Relaxed structures from a DFT study of a neutral As atom on Ge's site in clean Ge(111)-2×2 with adatoms

They can include metastable forms and reference structures, such as a clean host or a free molecule. Learned potentials proposed many of the starting structures, and made any amorphous part.

A slab (AsGe122H12, net moment 1 μB), relaxed in r2SCAN+rVV10 with the first 36 atoms held:
135
Lattice="13.8573 0 0 6.9286 12.0007 0 0 0 30" pbc="T T F"
H 4.619 0 6
H 11.548 0 6
H 1.155 2 6
H 8.083 2 6
H 4.619 4 6
H 11.548 4 6
H 8.083 6 6
H 15.012 6 6
H 4.619 8.001 6
H 11.548 8.001 6
H 8.083 10.001 6
H 15.012 10.001 6
Ge 4.619 0 7.54
Ge 11.548 0 7.54
Ge 1.155 2 7.54
Ge 8.083 2 7.54
Ge 4.619 4 7.54
Ge 11.548 4 7.54
Ge 8.083 6 7.54
Ge 15.012 6 7.54
Ge 4.619 8.001 7.54
Ge 11.548 8.001 7.54
Ge 8.083 10.001 7.54
Ge 15.012 10.001 7.54
Ge 0 0 8.357
Ge 6.929 0 8.357
Ge 3.464 2 8.357
Ge 10.393 2 8.357
Ge 6.929 4 8.357
Ge 13.857 4 8.357
Ge 3.464 6 8.357
Ge 10.393 6 8.357
Ge 6.929 8.001 8.357
Ge 13.857 8.001 8.357
Ge 10.393 10.001 8.357
Ge 17.322 10.001 8.357
Ge 13.861 0.009 10.792
Ge 3.452 2 10.79
Ge 10.395 2 10.804
Ge 6.934 4.009 10.791
Ge 13.862 3.993 10.793
Ge 10.385 6.001 10.791
Ge 17.32 6.002 10.805
Ge 6.933 7.995 10.791
Ge 13.862 8.01 10.791
Ge 10.392 10 10.806
Ge 17.311 10.003 10.793
Ge 13.862 11.991 10.791
Ge 2.308 0 11.629
Ge 9.237 0.001 11.633
Ge 5.772 1.998 11.552
Ge 12.705 2 11.632
Ge 2.31 3.999 11.63
Ge 9.24 4.001 11.624
Ge 5.775 6.001 11.622
Ge 12.704 6.001 11.561
Ge 9.237 7.997 11.63
Ge 16.166 8.004 11.63
Ge 5.773 10.001 11.561
Ge 12.704 10 11.629
Ge 5.771 1.99 13.973
Ge 12.703 5.999 13.985
Ge 19.63 10.005 13.986
Ge 2.303 0.006 14.087
Ge 12.711 2 14.09
Ge 9.245 4.004 14.08
Ge 16.159 3.992 14.091
Ge 5.779 6.009 14.078
Ge 9.236 7.996 14.09
Ge 16.16 8.011 14.088
Ge 12.711 9.998 14.087
Ge 16.166 11.993 14.093
Ge 8.044 2.007 14.843
Ge 4.646 3.969 14.835
Ge 4.633 0.024 14.857
Ge 11.571 4.03 14.866
Ge 8.082 5.991 14.924
Ge 14.98 6.002 14.86
Ge 11.566 7.968 14.863
Ge 18.491 8.033 14.858
Ge 8.048 9.999 14.862
Ge 18.495 11.972 14.869
Ge 1.155 1.997 14.951
Ge 15.01 10.002 14.951
Ge 4.664 0.068 17.309
Ge 8.022 1.968 17.294
Ge 4.633 3.917 17.29
Ge 11.597 4.069 17.314
Ge 14.922 5.995 17.313
Ge 11.585 7.915 17.317
Ge 18.516 8.095 17.312
Ge 7.991 9.998 17.316
Ge 18.511 11.941 17.317
Ge 1.156 2.002 17.425
Ge 8.104 6.026 17.401
Ge 15.013 10.012 17.426
Ge 17.326 6.018 17.74
Ge 10.39 9.993 17.741
Ge 10.405 2.014 17.808
Ge 13.856 0.005 18.292
Ge 3.462 1.979 18.29
As 6.932 3.998 18.257
Ge 13.863 3.993 18.292
Ge 10.4 5.981 18.302
Ge 6.917 7.993 18.289
Ge 13.862 8.008 18.279
Ge 17.314 10.012 18.291
Ge 13.844 11.994 18.303
Ge 17.31 6 20.129
Ge 10.39 10.01 20.133
Ge 10.387 2.002 20.189
Ge 6.882 0.134 20.801
Ge 3.622 2.001 20.788
Ge 6.881 3.863 20.849
Ge 13.754 4.117 20.794
Ge 10.546 5.983 20.802
Ge 13.771 7.855 20.783
Ge 6.851 8.152 20.79
Ge 17.477 10.036 20.793
Ge 20.679 11.887 20.794
Ge 16.208 4.09 21.298
Ge 5.661 6.008 21.284
Ge 16.225 7.924 21.285
Ge 9.3 8.091 21.298
Ge 12.598 10.004 21.296
Ge 9.276 11.909 21.298
Ge 9.312 0.125 21.394
Ge 12.555 2.001 21.391
Ge 9.322 3.884 21.394
Ge 5.774 1.989 22.009
Ge 12.704 5.995 22.028
Ge 19.629 10.006 22.028
Ge 3.464 5.999 22.72
Ge 10.393 10.004 22.727
Ge 10.387 1.997 22.948

A slab (AsGe122H12, net moment 1 μB), relaxed in r2SCAN+rVV10 with the first 36 atoms held:
135
Lattice="13.8573 0 0 6.9286 12.0007 0 0 0 30" pbc="T T F"
H 4.619 0 6
H 11.548 0 6
H 1.155 2 6
H 8.083 2 6
H 4.619 4 6
H 11.548 4 6
H 8.083 6 6
H 15.012 6 6
H 4.619 8.001 6
H 11.548 8.001 6
H 8.083 10.001 6
H 15.012 10.001 6
Ge 4.619 0 7.54
Ge 11.548 0 7.54
Ge 1.155 2 7.54
Ge 8.083 2 7.54
Ge 4.619 4 7.54
Ge 11.548 4 7.54
Ge 8.083 6 7.54
Ge 15.012 6 7.54
Ge 4.619 8.001 7.54
Ge 11.548 8.001 7.54
Ge 8.083 10.001 7.54
Ge 15.012 10.001 7.54
Ge 0 0 8.357
Ge 6.929 0 8.357
Ge 3.464 2 8.357
Ge 10.393 2 8.357
Ge 6.929 4 8.357
Ge 13.857 4 8.357
Ge 3.464 6 8.357
Ge 10.393 6 8.357
Ge 6.929 8.001 8.357
Ge 13.857 8.001 8.357
Ge 10.393 10.001 8.357
Ge 17.322 10.001 8.357
Ge 0.007 0.005 10.79
Ge 3.448 2.002 10.79
Ge 10.405 1.979 10.811
Ge 6.908 4.01 10.797
Ge 13.867 3.993 10.79
Ge 10.395 6.022 10.797
Ge 17.316 6.001 10.804
Ge 6.93 7.996 10.79
Ge 13.865 8.014 10.791
Ge 10.395 10.006 10.804
Ge 17.314 9.996 10.791
Ge 13.859 11.989 10.789
Ge 2.309 0.002 11.633
Ge 5.768 1.991 11.558
Ge 12.716 2 11.629
Ge 2.31 4 11.638
Ge 9.237 4 11.584
Ge 5.768 6.01 11.633
Ge 12.712 6.002 11.559
Ge 9.232 8.009 11.63
Ge 16.166 8.001 11.636
Ge 12.704 9.999 11.635
Ge 19.631 10.003 11.565
Ge 16.161 11.988 11.629
Ge 5.755 2.015 13.977
Ge 12.704 6.02 13.979
Ge 5.776 9.992 13.986
Ge 2.305 0.009 14.089
Ge 12.711 1.981 14.083
As 9.233 4.007 14.081
Ge 16.158 3.997 14.095
Ge 5.763 5.991 14.087
Ge 9.25 8.001 14.083
Ge 16.164 8.005 14.093
Ge 12.714 10.006 14.091
Ge 16.179 11.984 14.082
Ge 4.639 0.031 14.871
Ge 8.026 1.963 14.88
Ge 4.626 3.97 14.887
Ge 11.609 4.031 14.882
Ge 14.975 5.999 14.884
Ge 4.64 8.031 14.883
Ge 11.571 7.979 14.877
Ge 8.049 9.998 14.872
Ge 18.5 11.96 14.874
Ge 15.013 2.004 14.963
Ge 8.061 6.035 14.975
Ge 15.012 10 14.963
Ge 4.658 0.086 17.323
Ge 7.999 2.018 17.34
Ge 4.651 3.935 17.335
Ge 11.586 4.077 17.34
Ge 14.938 6.004 17.33
Ge 11.603 7.926 17.329
Ge 4.655 8.061 17.33
Ge 7.994 9.995 17.324
Ge 18.524 11.908 17.326
Ge 1.157 2.002 17.436
Ge 15.017 9.995 17.436
Ge 8.086 5.987 17.457
Ge 10.401 1.987 17.735
Ge 10.396 10.001 17.735
Ge 3.464 5.998 17.808
Ge 0.008 0.004 18.281
Ge 3.458 2.003 18.299
Ge 6.916 4.005 18.309
Ge 13.868 3.998 18.288
Ge 10.391 6.007 18.292
Ge 6.927 7.994 18.287
Ge 13.867 8.002 18.299
Ge 17.318 9.99 18.297
Ge 13.86 11.991 18.27
Ge 10.384 2.014 20.123
Ge 10.385 10.009 20.125
Ge 17.317 6.007 20.191
Ge 6.843 0.15 20.777
Ge 3.613 2.038 20.8
Ge 6.818 3.888 20.811
Ge 13.806 4.15 20.794
Ge 10.564 6.007 20.795
Ge 13.806 7.857 20.8
Ge 6.827 8.108 20.794
Ge 17.471 9.971 20.797
Ge 20.697 11.856 20.782
Ge 9.296 0.085 21.279
Ge 12.599 2.01 21.279
Ge 9.277 3.914 21.292
Ge 9.282 8.096 21.287
Ge 12.599 9.994 21.28
Ge 9.292 11.924 21.289
Ge 16.237 4.128 21.396
Ge 5.622 6.001 21.403
Ge 16.237 7.878 21.4
Ge 5.77 1.998 22.028
Ge 12.711 6 22.029
Ge 5.774 9.991 22.015
Ge 10.394 1.997 22.704
Ge 10.394 10.006 22.709
Ge 17.314 6.004 22.953

A slab (AsGe122H12, net moment 1 μB), relaxed in r2SCAN+rVV10 with the first 36 atoms held:
135
Lattice="13.8573 0 0 6.9286 12.0007 0 0 0 30" pbc="T T F"
H 4.619 0 6
H 11.548 0 6
H 1.155 2 6
H 8.083 2 6
H 4.619 4 6
H 11.548 4 6
H 8.083 6 6
H 15.012 6 6
H 4.619 8.001 6
H 11.548 8.001 6
H 8.083 10.001 6
H 15.012 10.001 6
Ge 4.619 0 7.54
Ge 11.548 0 7.54
Ge 1.155 2 7.54
Ge 8.083 2 7.54
Ge 4.619 4 7.54
Ge 11.548 4 7.54
Ge 8.083 6 7.54
Ge 15.012 6 7.54
Ge 4.619 8.001 7.54
Ge 11.548 8.001 7.54
Ge 8.083 10.001 7.54
Ge 15.012 10.001 7.54
Ge 0 0 8.357
Ge 6.929 0 8.357
Ge 3.464 2 8.357
Ge 10.393 2 8.357
Ge 6.929 4 8.357
Ge 13.857 4 8.357
Ge 3.464 6 8.357
Ge 10.393 6 8.357
Ge 6.929 8.001 8.357
Ge 13.857 8.001 8.357
Ge 10.393 10.001 8.357
Ge 17.322 10.001 8.357
Ge 13.857 0.01 10.789
Ge 3.433 2.002 10.798
Ge 10.397 2.001 10.803
Ge 6.943 4.028 10.798
Ge 13.858 3.993 10.791
Ge 10.384 6.005 10.789
Ge 17.319 6.005 10.803
Ge 6.934 7.997 10.791
Ge 13.865 8.005 10.791
Ge 10.39 9.997 10.803
Ge 17.314 9.996 10.791
Ge 13.873 11.973 10.796
Ge 5.775 1.998 11.52
Ge 12.706 2.001 11.634
Ge 9.247 4.002 11.628
Ge 16.161 4.008 11.632
Ge 5.77 6.009 11.632
Ge 12.7 6 11.563
Ge 9.235 7.997 11.634
Ge 16.166 8.003 11.637
Ge 5.775 10.003 11.563
Ge 12.7 9.991 11.628
Ge 9.232 11.994 11.627
Ge 16.176 11.998 11.628
As 5.773 2.003 13.984
Ge 12.703 6.002 13.985
Ge 19.629 10.001 13.985
Ge 2.289 0.02 14.081
Ge 12.707 2.002 14.09
Ge 9.231 4.027 14.081
Ge 16.148 3.987 14.086
Ge 5.795 6.01 14.086
Ge 9.234 7.997 14.09
Ge 16.167 8.001 14.093
Ge 12.729 9.993 14.081
Ge 16.161 11.974 14.082
Ge 8.087 1.999 14.887
Ge 4.616 4.006 14.902
Ge 11.563 4.029 14.871
Ge 14.977 5.999 14.878
Ge 4.638 8.031 14.878
Ge 11.563 7.973 14.869
Ge 8.051 10.002 14.87
Ge 11.547 11.997 14.886
Ge 18.493 11.974 14.87
Ge 15.004 2.002 14.966
Ge 8.086 6.008 14.966
Ge 15.019 9.989 14.966
Ge 4.667 0.093 17.341
Ge 7.98 2.005 17.342
Ge 4.665 3.921 17.35
Ge 11.598 4.08 17.323
Ge 14.937 5.996 17.325
Ge 11.602 7.92 17.322
Ge 4.66 8.064 17.325
Ge 7.989 9.997 17.322
Ge 18.518 11.914 17.322
Ge 15.01 2.004 17.44
Ge 8.082 6.004 17.44
Ge 15.018 9.991 17.439
Ge 10.397 1.997 17.726
Ge 10.393 9.995 17.722
Ge 3.466 5.997 17.78
Ge 0.003 0.005 18.281
Ge 3.45 2.003 18.309
Ge 6.933 4.014 18.309
Ge 13.863 3.998 18.295
Ge 10.387 6 18.281
Ge 6.928 7.994 18.295
Ge 13.866 7.997 18.293
Ge 17.32 9.991 18.293
Ge 13.867 11.983 18.29
Ge 10.384 2.011 20.117
Ge 10.387 10.013 20.114
Ge 3.466 5.998 20.171
Ge 6.844 0.147 20.791
Ge 3.616 2.036 20.81
Ge 6.822 3.887 20.81
Ge 13.808 4.149 20.796
Ge 10.564 6.007 20.783
Ge 13.806 7.853 20.795
Ge 6.825 8.118 20.797
Ge 17.474 9.971 20.795
Ge 20.695 11.856 20.783
Ge 9.298 0.083 21.282
Ge 12.598 2.01 21.279
Ge 9.279 3.916 21.29
Ge 9.282 8.097 21.277
Ge 12.6 9.99 21.28
Ge 9.291 11.922 21.287
Ge 16.241 4.133 21.389
Ge 5.622 6.002 21.39
Ge 16.242 7.87 21.379
Ge 5.773 2.001 22.033
Ge 12.708 6 22.026
Ge 5.771 9.996 22.026
Ge 10.391 1.999 22.7
Ge 10.395 10.002 22.698
Ge 17.319 6.004 22.941
